Relaxed structures from a DFT study of these cases:
- the reaction Si(nPr)Cl3 → SiC3H7* + Cl* + Cl* + Cl* (Si(nPr)Cl3 = trichloro(propyl)silane) on bare Ru(0001)
- the reaction Si(nPr)Cl3 → SiC3H7Cl* + Cl* + Cl* (in which further bonds part too; Si(nPr)Cl3 = trichloro(propyl)silane) on bare Ru(0001)
- trichloro(propyl)silane adsorbed on bare Ru(0001)

They can include metastable forms and reference structures, such as a clean host or a free molecule. Learned potentials proposed many of the starting structures, and made any amorphous part.

A slab (C3Cl3H7Ru64Si), relaxed in r2SCAN+rVV10 with the first 32 atoms held:
78
Lattice="10.788 0 0 -5.394 9.3427 0 0 0 27.5" pbc="T T F"
Ru 0 1.557 6
Ru 2.697 1.557 6
Ru 5.394 1.557 6
Ru 8.091 1.557 6
Ru -1.348 3.893 6
Ru 1.348 3.893 6
Ru 4.045 3.893 6
Ru 6.743 3.893 6
Ru -2.697 6.228 6
Ru 0 6.228 6
Ru 2.697 6.228 6
Ru 5.394 6.228 6
Ru -4.045 8.564 6
Ru -1.348 8.564 6
Ru 1.348 8.564 6
Ru 4.045 8.564 6
Ru 1.348 0.779 8.126
Ru 4.045 0.779 8.126
Ru 6.743 0.779 8.126
Ru 9.44 0.779 8.126
Ru 0 3.114 8.126
Ru 2.697 3.114 8.126
Ru 5.394 3.114 8.126
Ru 8.091 3.114 8.126
Ru -1.348 5.45 8.126
Ru 1.348 5.45 8.126
Ru 4.045 5.45 8.126
Ru 6.743 5.45 8.126
Ru -2.697 7.786 8.126
Ru 0 7.786 8.126
Ru 2.697 7.786 8.126
Ru 5.394 7.786 8.126
Ru 4.04 3.892 10.249
Ru 2.694 6.231 10.25
Ru 1.343 8.564 10.246
Ru 4.045 8.565 10.246
Ru -0.002 1.561 10.258
Ru 2.694 1.556 10.273
Ru 5.393 1.56 10.253
Ru 8.09 1.556 10.259
Ru -1.348 3.894 10.253
Ru 1.35 3.891 10.251
Ru 6.738 3.896 10.252
Ru -2.699 6.232 10.256
Ru -0.001 6.235 10.255
Ru 5.39 6.234 10.253
Ru -4.046 8.566 10.258
Ru -1.351 8.567 10.26
Ru 4.062 0.785 12.348
Ru 6.769 0.781 12.293
Ru 9.408 0.782 12.294
Ru -0.013 3.136 12.295
Ru 5.411 3.142 12.291
Ru 8.084 3.111 12.301
Ru 2.686 3.155 12.293
Ru -1.348 5.451 12.303
Ru 1.35 5.451 12.303
Ru 4.039 5.45 12.303
Ru 6.731 5.456 12.3
Ru -2.702 7.755 12.301
Ru 0.009 7.767 12.301
Ru 2.694 7.792 12.305
Ru 5.379 7.762 12.296
Ru 1.327 0.78 12.35
H -2.825 7.308 14.703
Cl 4.353 1.112 14.907
H -1.392 5.211 14.917
Cl 1.051 0.846 14.963
H -0.377 7.509 15.09
C -2.443 7.631 15.691
Si 2.787 0.114 15.829
H 0.056 5.225 15.924
C -0.97 5.592 15.858
C -1.017 7.11 15.891
H -3.135 7.198 16.425
H -1.553 5.157 16.673
H -0.601 7.483 16.833
Cl 2.786 0.727 17.77

A slab (C3Cl3H7Ru64Si), relaxed in r2SCAN+rVV10 with the first 32 atoms held:
78
Lattice="10.788 0 0 -5.394 9.3427 0 0 0 27.5" pbc="T T F"
Ru 0 1.557 6
Ru 2.697 1.557 6
Ru 5.394 1.557 6
Ru 8.091 1.557 6
Ru -1.348 3.893 6
Ru 1.348 3.893 6
Ru 4.045 3.893 6
Ru 6.743 3.893 6
Ru -2.697 6.228 6
Ru 0 6.228 6
Ru 2.697 6.228 6
Ru 5.394 6.228 6
Ru -4.045 8.564 6
Ru -1.348 8.564 6
Ru 1.348 8.564 6
Ru 4.045 8.564 6
Ru 1.348 0.779 8.126
Ru 4.045 0.779 8.126
Ru 6.743 0.779 8.126
Ru 9.44 0.779 8.126
Ru 0 3.114 8.126
Ru 2.697 3.114 8.126
Ru 5.394 3.114 8.126
Ru 8.091 3.114 8.126
Ru -1.348 5.45 8.126
Ru 1.348 5.45 8.126
Ru 4.045 5.45 8.126
Ru 6.743 5.45 8.126
Ru -2.697 7.786 8.126
Ru 0 7.786 8.126
Ru 2.697 7.786 8.126
Ru 5.394 7.786 8.126
Ru 2.699 1.563 10.243
Ru 4.048 3.9 10.25
Ru -0.001 6.225 10.246
Ru -4.045 8.552 10.238
Ru 4.045 8.566 10.234
Ru -0.008 1.564 10.251
Ru 5.391 1.557 10.253
Ru 8.092 1.562 10.251
Ru -1.354 3.904 10.254
Ru 1.344 3.892 10.272
Ru 6.743 3.892 10.27
Ru -2.693 6.225 10.259
Ru 2.683 6.226 10.252
Ru 5.394 6.231 10.257
Ru -1.353 8.571 10.263
Ru 1.343 8.562 10.256
Ru 1.376 0.786 12.316
Ru 4.066 0.752 12.299
Ru 6.705 0.803 12.289
Ru 9.428 0.757 12.309
Ru -0.04 3.136 12.341
Ru 2.737 3.138 12.329
Ru 5.421 3.127 12.293
Ru 8.062 3.135 12.294
Ru 4.063 5.443 12.279
Ru 6.74 5.428 12.295
Ru -1.356 5.473 12.299
Ru 1.327 5.482 12.292
Ru -2.683 7.782 12.311
Ru -0.009 7.784 12.3
Ru 2.684 7.776 12.326
Ru 5.38 7.796 12.312
Cl 4.003 8.537 14.262
Si 1.46 1.59 14.473
H -3.247 7.825 14.503
Cl 3.04 3.111 14.813
Cl -0.204 2.968 14.867
H -1.993 7.063 15.506
C -2.873 7.707 15.539
H 3.682 0.171 15.645
C 1.613 0.672 16.106
H -3.673 7.185 16.071
C -2.575 9.063 16.152
H 0.681 0.125 16.284
H 1.685 1.444 16.879
H -2.268 8.924 17.194

A slab (C3Cl3H7Ru64Si), relaxed in r2SCAN+rVV10 with the first 32 atoms held:
78
Lattice="10.788 0 0 -5.394 9.3427 0 0 0 27.5" pbc="T T F"
Ru 0 1.557 6
Ru 2.697 1.557 6
Ru 5.394 1.557 6
Ru 8.091 1.557 6
Ru -1.348 3.893 6
Ru 1.348 3.893 6
Ru 4.045 3.893 6
Ru 6.743 3.893 6
Ru -2.697 6.228 6
Ru 0 6.228 6
Ru 2.697 6.228 6
Ru 5.394 6.228 6
Ru -4.045 8.564 6
Ru -1.348 8.564 6
Ru 1.348 8.564 6
Ru 4.045 8.564 6
Ru 1.348 0.779 8.126
Ru 4.045 0.779 8.126
Ru 6.743 0.779 8.126
Ru 9.44 0.779 8.126
Ru 0 3.114 8.126
Ru 2.697 3.114 8.126
Ru 5.394 3.114 8.126
Ru 8.091 3.114 8.126
Ru -1.348 5.45 8.126
Ru 1.348 5.45 8.126
Ru 4.045 5.45 8.126
Ru 6.743 5.45 8.126
Ru -2.697 7.786 8.126
Ru 0 7.786 8.126
Ru 2.697 7.786 8.126
Ru 5.394 7.786 8.126
Ru -0.003 1.558 10.25
Ru 8.089 1.561 10.247
Ru 4.046 8.563 10.247
Ru 2.695 1.563 10.252
Ru 5.392 1.557 10.256
Ru -1.354 3.891 10.252
Ru 1.351 3.893 10.25
Ru 4.046 3.895 10.272
Ru 6.739 3.893 10.259
Ru -2.7 6.23 10.254
Ru -0.001 6.227 10.254
Ru 2.692 6.23 10.254
Ru 5.391 6.229 10.259
Ru -4.051 8.565 10.253
Ru -1.354 8.567 10.254
Ru 1.349 8.567 10.259
Ru 1.346 0.785 12.303
Ru 4.029 0.755 12.295
Ru 6.754 0.757 12.295
Ru 9.431 0.779 12.304
Ru -0.002 3.115 12.304
Ru 2.662 3.097 12.294
Ru 5.398 3.096 12.349
Ru 8.116 3.115 12.296
Ru -1.348 5.447 12.298
Ru 1.316 5.452 12.293
Ru 4.029 5.468 12.348
Ru 6.77 5.469 12.301
Ru -2.699 7.794 12.298
Ru -0.003 7.789 12.303
Ru 2.68 7.812 12.294
Ru 5.403 7.812 12.298
H 7.036 5.803 14.542
Cl 3.726 5.612 14.925
Cl 5.403 2.784 14.958
H 6.057 8.13 15.169
C 6.948 5.537 15.617
Si 5.341 4.668 15.827
H 7.727 4.783 15.783
H -2.6 7.174 16.17
C 6.163 7.894 16.234
C -3.59 6.799 16.449
H 5.179 7.608 16.611
H -4.33 8.812 16.744
H -3.536 6.531 17.509
Cl 4.847 4.415 17.785

A slab (C3Cl3H7Ru64Si), relaxed in r2SCAN+rVV10 with the first 32 atoms held:
78
Lattice="10.788 0 0 -5.394 9.3427 0 0 0 27.5" pbc="T T F"
Ru 0 1.557 6
Ru 2.697 1.557 6
Ru 5.394 1.557 6
Ru 8.091 1.557 6
Ru -1.348 3.893 6
Ru 1.348 3.893 6
Ru 4.045 3.893 6
Ru 6.743 3.893 6
Ru -2.697 6.228 6
Ru 0 6.228 6
Ru 2.697 6.228 6
Ru 5.394 6.228 6
Ru -4.045 8.564 6
Ru -1.348 8.564 6
Ru 1.348 8.564 6
Ru 4.045 8.564 6
Ru 1.348 0.779 8.126
Ru 4.045 0.779 8.126
Ru 6.743 0.779 8.126
Ru 9.44 0.779 8.126
Ru 0 3.114 8.126
Ru 2.697 3.114 8.126
Ru 5.394 3.114 8.126
Ru 8.091 3.114 8.126
Ru -1.348 5.45 8.126
Ru 1.348 5.45 8.126
Ru 4.045 5.45 8.126
Ru 6.743 5.45 8.126
Ru -2.697 7.786 8.126
Ru 0 7.786 8.126
Ru 2.697 7.786 8.126
Ru 5.394 7.786 8.126
Ru -0.009 1.565 10.249
Ru 2.7 1.564 10.241
Ru 0 6.224 10.249
Ru -4.045 8.549 10.235
Ru 4.045 8.566 10.235
Ru 5.392 1.558 10.252
Ru 8.091 1.562 10.252
Ru -1.354 3.902 10.255
Ru 1.344 3.892 10.273
Ru 4.047 3.901 10.251
Ru 6.742 3.891 10.27
Ru -2.693 6.227 10.261
Ru 2.683 6.226 10.253
Ru 5.394 6.231 10.26
Ru -1.353 8.57 10.26
Ru 1.343 8.562 10.255
Ru 1.373 0.783 12.302
Ru 4.064 0.751 12.296
Ru 6.705 0.805 12.289
Ru 9.429 0.758 12.31
Ru -0.039 3.134 12.344
Ru 2.736 3.134 12.333
Ru 5.421 3.128 12.292
Ru 8.062 3.131 12.295
Ru 4.06 5.442 12.282
Ru 6.744 5.438 12.3
Ru -1.361 5.479 12.303
Ru 1.331 5.481 12.293
Ru -2.686 7.782 12.303
Ru -0.013 7.783 12.3
Ru 2.681 7.774 12.324
Ru 5.39 7.794 12.321
Cl 3.988 8.533 14.253
Si 1.446 1.554 14.469
Cl 3.062 3.013 14.829
Cl -0.178 2.97 14.876
H -3.124 8.086 15.016
H -1.847 9.118 15.625
C -2.835 8.712 15.874
C 1.545 0.507 16.02
H 0.544 0.102 16.206
H 1.796 1.155 16.868
H -2.035 7.022 16.97
C -2.74 7.843 17.12
H -3.712 7.412 17.368
H -2.403 8.426 17.979

A slab (C3Cl3H7Ru64Si), relaxed in r2SCAN+rVV10 with the first 32 atoms held:
78
Lattice="10.788 0 0 -5.394 9.3427 0 0 0 27.5" pbc="T T F"
Ru 0 1.557 6
Ru 2.697 1.557 6
Ru 5.394 1.557 6
Ru 8.091 1.557 6
Ru -1.348 3.893 6
Ru 1.348 3.893 6
Ru 4.045 3.893 6
Ru 6.743 3.893 6
Ru -2.697 6.228 6
Ru 0 6.228 6
Ru 2.697 6.228 6
Ru 5.394 6.228 6
Ru -4.045 8.564 6
Ru -1.348 8.564 6
Ru 1.348 8.564 6
Ru 4.045 8.564 6
Ru 1.348 0.779 8.126
Ru 4.045 0.779 8.126
Ru 6.743 0.779 8.126
Ru 9.44 0.779 8.126
Ru 0 3.114 8.126
Ru 2.697 3.114 8.126
Ru 5.394 3.114 8.126
Ru 8.091 3.114 8.126
Ru -1.348 5.45 8.126
Ru 1.348 5.45 8.126
Ru 4.045 5.45 8.126
Ru 6.743 5.45 8.126
Ru -2.697 7.786 8.126
Ru 0 7.786 8.126
Ru 2.697 7.786 8.126
Ru 5.394 7.786 8.126
Ru 2.695 1.561 10.247
Ru 5.391 1.558 10.25
Ru -1.348 8.564 10.247
Ru -0.002 1.559 10.258
Ru 8.09 1.563 10.251
Ru -1.35 3.895 10.268
Ru 1.345 3.894 10.262
Ru 4.04 3.892 10.253
Ru 6.745 3.893 10.251
Ru -2.699 6.23 10.258
Ru -0.002 6.228 10.262
Ru 2.693 6.23 10.254
Ru 5.394 6.228 10.253
Ru -4.046 8.567 10.256
Ru 1.343 8.564 10.252
Ru 4.041 8.567 10.254
Ru 1.361 0.76 12.294
Ru 4.039 0.778 12.305
Ru 6.74 0.783 12.304
Ru 9.424 0.759 12.295
Ru 0.003 3.104 12.345
Ru 2.718 3.115 12.297
Ru 5.393 3.116 12.304
Ru 8.056 3.096 12.293
Ru 4.047 5.447 12.299
Ru -1.359 5.465 12.344
Ru 1.374 5.467 12.303
Ru 6.713 5.454 12.295
Ru -2.712 7.812 12.294
Ru 0.008 7.808 12.297
Ru 2.692 7.795 12.299
Ru 5.393 7.788 12.302
H 2.132 5.039 14.947
Cl 0 2.753 14.977
Cl -1.683 5.63 14.977
H 1.271 6.563 15.071
H 3.707 6.899 15.343
C 1.852 5.836 15.653
Si -0.521 4.379 16.151
C 3.117 6.502 16.174
H 3.74 5.789 16.718
C 0.979 5.253 16.767
H 2.877 7.331 16.844
H 1.544 4.532 17.37
H 0.642 6.039 17.453
Cl -1.692 3.691 17.663

A slab (C3Cl3H7Ru64Si), relaxed in r2SCAN+rVV10 with the first 32 atoms held:
78
Lattice="10.788 0 0 -5.394 9.3427 0 0 0 27.5" pbc="T T F"
Ru 0 1.557 6
Ru 2.697 1.557 6
Ru 5.394 1.557 6
Ru 8.091 1.557 6
Ru -1.348 3.893 6
Ru 1.348 3.893 6
Ru 4.045 3.893 6
Ru 6.743 3.893 6
Ru -2.697 6.228 6
Ru 0 6.228 6
Ru 2.697 6.228 6
Ru 5.394 6.228 6
Ru -4.045 8.564 6
Ru -1.348 8.564 6
Ru 1.348 8.564 6
Ru 4.045 8.564 6
Ru 1.348 0.779 8.126
Ru 4.045 0.779 8.126
Ru 6.743 0.779 8.126
Ru 9.44 0.779 8.126
Ru 0 3.114 8.126
Ru 2.697 3.114 8.126
Ru 5.394 3.114 8.126
Ru 8.091 3.114 8.126
Ru -1.348 5.45 8.126
Ru 1.348 5.45 8.126
Ru 4.045 5.45 8.126
Ru 6.743 5.45 8.126
Ru -2.697 7.786 8.126
Ru 0 7.786 8.126
Ru 2.697 7.786 8.126
Ru 5.394 7.786 8.126
Ru 2.704 1.567 10.24
Ru 8.091 1.573 10.247
Ru 1.343 3.894 10.233
Ru -2.697 6.226 10.249
Ru -0.007 6.238 10.245
Ru -4.052 8.563 10.23
Ru 1.339 8.561 10.24
Ru -0.008 1.566 10.284
Ru 5.384 1.567 10.252
Ru -1.348 3.872 10.269
Ru 4.059 3.895 10.258
Ru 6.741 3.886 10.258
Ru 2.696 6.228 10.251
Ru 5.389 6.219 10.252
Ru -1.347 8.572 10.254
Ru 4.045 8.571 10.269
Ru 1.423 0.755 12.301
Ru 4.036 0.779 12.291
Ru 6.712 0.781 12.303
Ru 2.719 3.113 12.324
Ru 5.393 3.108 12.291
Ru 8.077 3.147 12.308
Ru -1.353 5.444 12.283
Ru 4.051 5.443 12.28
Ru 6.746 5.442 12.313
Ru 1.341 5.468 12.291
Ru -2.697 7.786 12.313
Ru -0.031 7.784 12.283
Ru 2.67 7.782 12.295
Ru 5.419 7.757 12.305
Ru 9.357 0.746 12.421
Ru 0.001 3.181 12.468
Si 0.118 1.392 14.064
Cl 1.444 4.149 14.292
Cl 6.734 6.956 14.263
Cl 2.56 9.249 14.257
C 0.148 1.34 15.934
H 1.961 0.174 16.064
H 10.259 0.534 16.241
H 2.227 1.897 16.158
H -0.276 2.273 16.321
C 1.558 1.098 16.49
C 1.561 1.016 18.011
H 0.922 0.202 18.36
H 2.569 0.841 18.393
H 1.19 1.944 18.454

A slab (C3Cl3H7Ru64Si), relaxed in r2SCAN+rVV10 with the first 32 atoms held:
78
Lattice="10.788 0 0 -5.394 9.3427 0 0 0 27.5" pbc="T T F"
Ru 0 1.557 6
Ru 2.697 1.557 6
Ru 5.394 1.557 6
Ru 8.091 1.557 6
Ru -1.348 3.893 6
Ru 1.348 3.893 6
Ru 4.045 3.893 6
Ru 6.743 3.893 6
Ru -2.697 6.228 6
Ru 0 6.228 6
Ru 2.697 6.228 6
Ru 5.394 6.228 6
Ru -4.045 8.564 6
Ru -1.348 8.564 6
Ru 1.348 8.564 6
Ru 4.045 8.564 6
Ru 1.348 0.779 8.126
Ru 4.045 0.779 8.126
Ru 6.743 0.779 8.126
Ru 9.44 0.779 8.126
Ru 0 3.114 8.126
Ru 2.697 3.114 8.126
Ru 5.394 3.114 8.126
Ru 8.091 3.114 8.126
Ru -1.348 5.45 8.126
Ru 1.348 5.45 8.126
Ru 4.045 5.45 8.126
Ru 6.743 5.45 8.126
Ru -2.697 7.786 8.126
Ru 0 7.786 8.126
Ru 2.697 7.786 8.126
Ru 5.394 7.786 8.126
Ru -0.013 1.572 10.225
Ru 5.392 1.557 10.223
Ru -4.044 8.554 10.241
Ru -1.353 8.561 10.236
Ru 4.04 8.569 10.228
Ru 2.697 1.557 10.254
Ru 8.096 1.561 10.253
Ru -1.345 3.902 10.261
Ru 1.343 3.892 10.268
Ru 4.038 3.896 10.271
Ru 6.746 3.907 10.256
Ru -2.699 6.216 10.255
Ru -0.004 6.228 10.262
Ru 2.693 6.227 10.256
Ru 5.39 6.226 10.262
Ru 1.341 8.555 10.263
Ru 4.061 0.745 12.316
Ru 1.329 0.78 12.302
Ru 6.708 0.795 12.298
Ru 9.467 0.766 12.311
Ru -0.014 3.13 12.293
Ru 5.417 3.125 12.299
Ru 8.085 3.122 12.315
Ru 4.055 5.447 12.29
Ru -1.339 5.466 12.306
Ru 1.32 5.462 12.296
Ru 6.741 5.486 12.298
Ru -2.689 7.767 12.301
Ru -0.027 7.78 12.3
Ru 2.694 7.778 12.32
Ru 5.39 7.791 12.326
Ru 2.686 3.142 12.354
Si 2.674 0.941 14.208
Cl 6.759 2.336 14.244
Cl 4.002 8.57 14.25
Cl 2.736 3.091 14.862
H -2.844 8.366 15.665
H -0.439 9.12 15.706
C 2.824 0.069 15.86
C 4.238 0.149 16.447
H 2.082 0.471 16.558
H 4.501 1.196 16.626
H -1.244 7.639 17.567
C -1.024 8.695 17.739
H -0.013 8.766 18.142
H -1.718 9.06 18.499

A slab (C3Cl3H7Ru64Si), relaxed in r2SCAN+rVV10 with the first 32 atoms held:
78
Lattice="10.788 0 0 -5.394 9.3427 0 0 0 27.5" pbc="T T F"
Ru 0 1.557 6
Ru 2.697 1.557 6
Ru 5.394 1.557 6
Ru 8.091 1.557 6
Ru -1.348 3.893 6
Ru 1.349 3.893 6
Ru 4.046 3.893 6
Ru 6.743 3.893 6
Ru -2.697 6.229 6
Ru 0 6.229 6
Ru 2.697 6.229 6
Ru 5.394 6.229 6
Ru -4.045 8.564 6
Ru -1.348 8.564 6
Ru 1.349 8.564 6
Ru 4.046 8.564 6
Ru 1.349 0.779 8.126
Ru 4.045 0.779 8.126
Ru 6.743 0.779 8.126
Ru 9.44 0.779 8.126
Ru 0 3.114 8.126
Ru 2.697 3.114 8.126
Ru 5.394 3.114 8.126
Ru 8.091 3.114 8.126
Ru -1.348 5.45 8.126
Ru 1.349 5.45 8.126
Ru 4.046 5.45 8.126
Ru 6.743 5.45 8.126
Ru -2.697 7.786 8.126
Ru 0 7.786 8.126
Ru 2.697 7.786 8.126
Ru 5.394 7.786 8.126
Ru 8.095 1.557 10.249
Ru 0.001 6.228 10.247
Ru -1.352 8.568 10.246
Ru 0 1.56 10.273
Ru 2.695 1.558 10.258
Ru 5.388 1.556 10.253
Ru -1.352 3.894 10.254
Ru 1.346 3.892 10.259
Ru 4.042 3.893 10.255
Ru 6.74 3.892 10.252
Ru -2.698 6.231 10.259
Ru 2.691 6.229 10.254
Ru 5.391 6.232 10.253
Ru -4.049 8.564 10.257
Ru 1.345 8.563 10.25
Ru 4.043 8.569 10.251
Ru 1.355 0.764 12.349
Ru 4.07 0.782 12.296
Ru 6.743 0.781 12.303
Ru 9.405 0.754 12.295
Ru -0.017 3.133 12.349
Ru 2.723 3.133 12.299
Ru 5.392 3.107 12.3
Ru 8.054 3.119 12.291
Ru -1.365 5.478 12.293
Ru 1.358 5.47 12.3
Ru 4.04 5.455 12.304
Ru 6.744 5.452 12.302
Ru -2.689 7.763 12.294
Ru -0.007 7.784 12.304
Ru 2.691 7.793 12.302
Ru 5.38 7.769 12.294
H 3.207 3.202 14.727
Cl -0.41 3.236 14.906
Cl 1.425 0.474 14.955
H 4.368 5.474 15.008
H 1.87 5.254 15.132
C 2.736 3.368 15.714
Si 1.216 2.34 15.832
C 2.508 4.866 15.939
C 3.824 5.629 15.95
H 3.662 6.703 16.061
H 3.445 2.959 16.446
H 4.474 5.29 16.76
H 1.963 5.035 16.874
Cl 0.658 2.021 17.764

A slab (C3Cl3H7Ru64Si), relaxed in r2SCAN+rVV10 with the first 32 atoms held:
78
Lattice="10.788 0 0 -5.394 9.3427 0 0 0 27.5" pbc="T T F"
Ru 0 1.557 6
Ru 2.697 1.557 6
Ru 5.394 1.557 6
Ru 8.091 1.557 6
Ru -1.348 3.893 6
Ru 1.348 3.893 6
Ru 4.045 3.893 6
Ru 6.743 3.893 6
Ru -2.697 6.228 6
Ru 0 6.228 6
Ru 2.697 6.228 6
Ru 5.394 6.228 6
Ru -4.045 8.564 6
Ru -1.348 8.564 6
Ru 1.348 8.564 6
Ru 4.045 8.564 6
Ru 1.348 0.779 8.126
Ru 4.045 0.779 8.126
Ru 6.743 0.779 8.126
Ru 9.44 0.779 8.126
Ru 0 3.114 8.126
Ru 2.697 3.114 8.126
Ru 5.394 3.114 8.126
Ru 8.091 3.114 8.126
Ru -1.348 5.45 8.126
Ru 1.348 5.45 8.126
Ru 4.045 5.45 8.126
Ru 6.743 5.45 8.126
Ru -2.697 7.786 8.126
Ru 0 7.786 8.126
Ru 2.697 7.786 8.126
Ru 5.394 7.786 8.126
Ru -0.011 1.554 10.232
Ru 2.708 1.559 10.245
Ru 8.079 1.559 10.233
Ru 1.348 3.894 10.228
Ru -2.708 6.222 10.233
Ru 2.688 6.23 10.248
Ru -1.347 8.571 10.246
Ru 5.403 1.561 10.266
Ru -1.356 3.892 10.256
Ru 4.049 3.885 10.266
Ru 6.737 3.892 10.261
Ru -0.002 6.239 10.251
Ru 5.406 6.234 10.264
Ru -4.045 8.567 10.265
Ru 1.336 8.57 10.263
Ru 4.054 8.571 10.261
Ru 1.345 0.822 12.298
Ru 4.046 0.775 12.304
Ru 6.737 0.781 12.328
Ru 9.422 0.811 12.304
Ru 0.034 3.119 12.296
Ru 2.686 3.104 12.319
Ru 5.38 3.122 12.295
Ru 8.074 3.122 12.323
Ru 1.325 5.439 12.301
Ru 6.772 5.427 12.298
Ru -1.379 5.483 12.283
Ru 4.07 5.458 12.295
Ru -2.616 7.733 12.334
Ru -0.03 7.786 12.296
Ru 2.69 7.764 12.291
Ru 5.361 7.764 12.421
Si -3.822 8.697 14.064
Cl 8.109 1.561 14.254
Cl 1.334 3.939 14.25
Cl 3.954 6.96 14.262
C -3.775 8.571 15.933
H -2.14 7.162 15.986
H -1.634 8.83 16.102
H 6.236 7.862 16.242
H 1.345 0.204 16.349
C -2.398 8.123 16.443
C -2.359 8.008 17.961
H -3.096 7.284 18.315
H -1.376 7.684 18.306
H -2.583 8.968 18.432
